Relaxed point defects in Co2HfGe (Fm-3m)

Each is one defect in a periodic cell, named by the atoms that it adds and removes. Nearby atoms may have rearranged, and its site needn't be the most stable one. Unless it was free, the lattice is the bulk crystal's, which may come from another functional.

Cu in place of one Co atom (Co31CuGe16Hf16, net moment 33.4 μB), relaxed in r2SCAN:
64
Lattice="-5.9971 5.9971 -5.9971 5.9971 5.9971 -5.9971 5.9971 -5.9971 -5.9971" pbc="T T T"
Co 4.505 4.503 -16.49
Ge 5.974 5.972 -14.963
Co 1.503 1.502 -13.482
Co 4.499 1.501 -13.49
Co 7.5 1.501 -13.492
Co 1.502 4.497 -13.489
Co 4.498 4.496 -13.489
Co 1.503 7.499 -13.492
Hf 6.004 0.004 -11.991
Ge 8.991 0.002 -11.993
Hf 3.025 3.023 -12.014
Ge 6.01 3 -11.993
Hf 0.006 6.002 -11.991
Ge 3.002 6.008 -11.993
Ge 0.004 8.989 -11.992
Co 1.503 -1.487 -10.494
Co 4.499 -1.495 -10.495
Co 7.5 -1.497 -10.494
Co -1.486 1.502 -10.494
Cu 1.503 1.501 -10.494
Co 4.492 1.501 -10.494
Co 7.5 1.501 -10.494
Co -1.493 4.497 -10.495
Co 1.503 4.49 -10.494
Co 4.499 4.497 -10.492
Co -1.495 7.499 -10.494
Co 1.503 7.499 -10.494
Hf 3.025 -0.019 -8.973
Ge 6.01 0.002 -8.995
Hf 8.996 0.004 -8.996
Hf -0.018 3.022 -8.973
Ge 3.03 3.028 -8.967
Hf 6.004 2.999 -8.996
Ge 8.991 3.001 -8.994
Ge 0.004 6.008 -8.995
Hf 3.001 6.002 -8.996
Hf 0.006 8.995 -8.996
Ge 3.002 8.989 -8.994
Co 4.505 -4.495 -7.492
Co 1.502 -1.494 -7.498
Co 4.498 -1.494 -7.499
Co -1.493 1.501 -7.498
Co 1.503 1.501 -7.505
Co 4.499 1.503 -7.498
Co -4.493 4.503 -7.492
Co -1.492 4.496 -7.499
Co 1.504 4.497 -7.498
Co 4.506 4.504 -7.491
Hf 2.999 -2.998 -5.994
Ge 5.974 -2.968 -6.023
Hf 0.006 0.004 -5.993
Ge 3.002 0.002 -5.987
Hf -2.996 2.998 -5.994
Ge 0.004 3 -5.987
Hf 3.001 2.999 -5.993
Ge -2.967 5.972 -6.023
Hf 5.979 5.978 -6.017
Co 1.503 -1.497 -4.496
Co -1.495 1.501 -4.496
Co 1.503 1.501 -4.496
Ge 0.004 0.003 -3.006
Hf 3.001 0.004 -3
Hf 0.006 2.999 -3
Ge 3.002 3.001 -3.005

Cu in place of one Hf atom (Co32CuGe16Hf15, net moment 34.7 μB), relaxed in r2SCAN:
64
Lattice="-5.9971 5.9971 -5.9971 5.9971 5.9971 -5.9971 5.9971 -5.9971 -5.9971" pbc="T T T"
Co 4.489 4.489 -13.487
Hf 2.977 2.977 -11.994
Ge 5.997 2.999 -11.994
Ge 2.999 5.997 -11.994
Co 1.416 1.416 -10.578
Co 4.504 1.509 -10.486
Co 7.49 1.509 -10.486
Co 1.509 4.504 -10.486
Co 4.489 4.489 -10.501
Co 1.509 7.49 -10.486
Ge 0 0 -8.962
Hf 2.977 0 -9.017
Ge 5.997 0 -8.996
Hf 9.017 0 -9.017
Hf 0 2.977 -9.017
Ge 2.999 2.999 -8.996
Hf 5.997 3.02 -8.974
Ge 0 5.997 -8.996
Hf 3.02 5.997 -8.974
Hf 0 9.017 -9.017
Co 1.509 -1.509 -7.49
Co 4.489 -1.493 -7.506
Co 7.506 -1.493 -7.506
Co -1.509 1.509 -7.49
Co 1.509 1.509 -7.49
Co 4.489 1.493 -7.506
Co 7.506 1.493 -7.506
Co -1.493 4.489 -7.506
Co 1.493 4.489 -7.506
Co -1.493 7.506 -7.506
Co 1.493 7.506 -7.506
Co 4.581 4.581 -7.413
Hf 3.02 -3.02 -5.997
Ge 5.997 -2.965 -5.997
Hf 0 0 -5.997
Ge 2.999 0 -5.997
Hf 5.997 0 -5.997
Hf -3.02 3.02 -5.997
Ge 0 2.999 -5.997
Hf 3.02 3.02 -5.997
Ge 5.997 2.965 -5.997
Ge -2.965 5.997 -5.997
Hf 0 5.997 -5.997
Ge 2.965 5.997 -5.997
Co 4.581 -4.581 -4.581
Co -4.581 4.581 -4.581
Co 4.581 4.581 -4.581
Co 1.509 -1.509 -4.504
Co 4.489 -1.493 -4.489
Co -1.509 1.509 -4.504
Co 1.509 1.509 -4.504
Co 4.489 1.493 -4.489
Co -1.493 4.489 -4.489
Co 1.493 4.489 -4.489
Ge 2.999 -2.999 -2.999
Ge 0 0 -3.032
Hf 2.977 0 -2.977
Ge -2.999 2.999 -2.999
Hf 0 2.977 -2.977
Ge 2.999 2.999 -2.999
Co 1.416 -1.416 -1.416
Co -1.416 1.416 -1.416
Co 1.416 1.416 -1.416
Cu 0 0 0

Cu in place of one Ge atom (Co32CuGe15Hf16, net moment 29 μB), relaxed in r2SCAN:
64
Lattice="-5.9971 5.9971 -5.9971 5.9971 5.9971 -5.9971 5.9971 -5.9971 -5.9971" pbc="T T T"
Co 4.498 4.497 -16.49
Ge 3.002 3.001 -14.992
Hf 6.001 3.001 -14.991
Hf 3.002 5.999 -14.991
Co 1.507 1.505 -13.493
Co 4.498 1.505 -13.493
Co 7.504 1.503 -13.496
Co 1.507 4.496 -13.493
Co 4.498 4.497 -13.494
Co 1.504 7.502 -13.496
Hf 0.004 0.003 -11.993
Ge 3.003 0.002 -11.993
Hf 6.001 0.002 -11.993
Ge 9 0.003 -11.992
Ge 0.003 3.001 -11.993
Ge 6.001 3.001 -11.993
Hf 0.004 5.999 -11.993
Ge 3.003 6 -11.993
Ge 0.004 8.998 -11.992
Hf 3.003 3.001 -11.939
Co 1.507 -1.498 -10.49
Co 4.498 -1.498 -10.49
Co 7.504 -1.501 -10.492
Co -1.497 1.505 -10.49
Co 1.477 1.475 -10.52
Co 4.529 1.474 -10.521
Co 7.501 1.505 -10.49
Co -1.497 4.496 -10.49
Co 1.476 4.527 -10.52
Co 4.529 4.527 -10.521
Co -1.499 7.502 -10.492
Co 1.507 7.5 -10.49
Ge 3.002 -2.996 -8.994
Hf 6.001 -2.996 -8.994
Ge 0.003 0.002 -8.994
Ge 6.001 0.002 -8.994
Hf 3.003 0.056 -8.994
Ge -2.995 3.001 -8.994
Hf 0.058 3.001 -8.994
Cu 3.003 3.001 -8.994
Hf 5.947 3.001 -8.994
Hf 3.003 5.945 -8.994
Hf -2.995 5.999 -8.994
Ge 0.003 6 -8.994
Co 4.498 -4.495 -7.498
Co 1.507 -1.498 -7.499
Co 4.498 -1.498 -7.498
Co -1.497 1.505 -7.499
Co 1.476 1.475 -7.468
Co 4.529 1.474 -7.468
Co -4.493 4.497 -7.499
Co -1.497 4.497 -7.499
Co 1.476 4.527 -7.468
Co 4.529 4.528 -7.467
Hf 3.002 -2.996 -5.996
Hf 0.004 0.002 -5.996
Ge 3.003 0.002 -5.995
Hf -2.995 3.001 -5.996
Ge 0.003 3.001 -5.995
Hf 3.003 3.001 -6.049
Co 1.504 -1.501 -4.493
Co -1.499 1.503 -4.493
Co 1.507 1.505 -4.495
Ge 0.004 0.003 -2.997
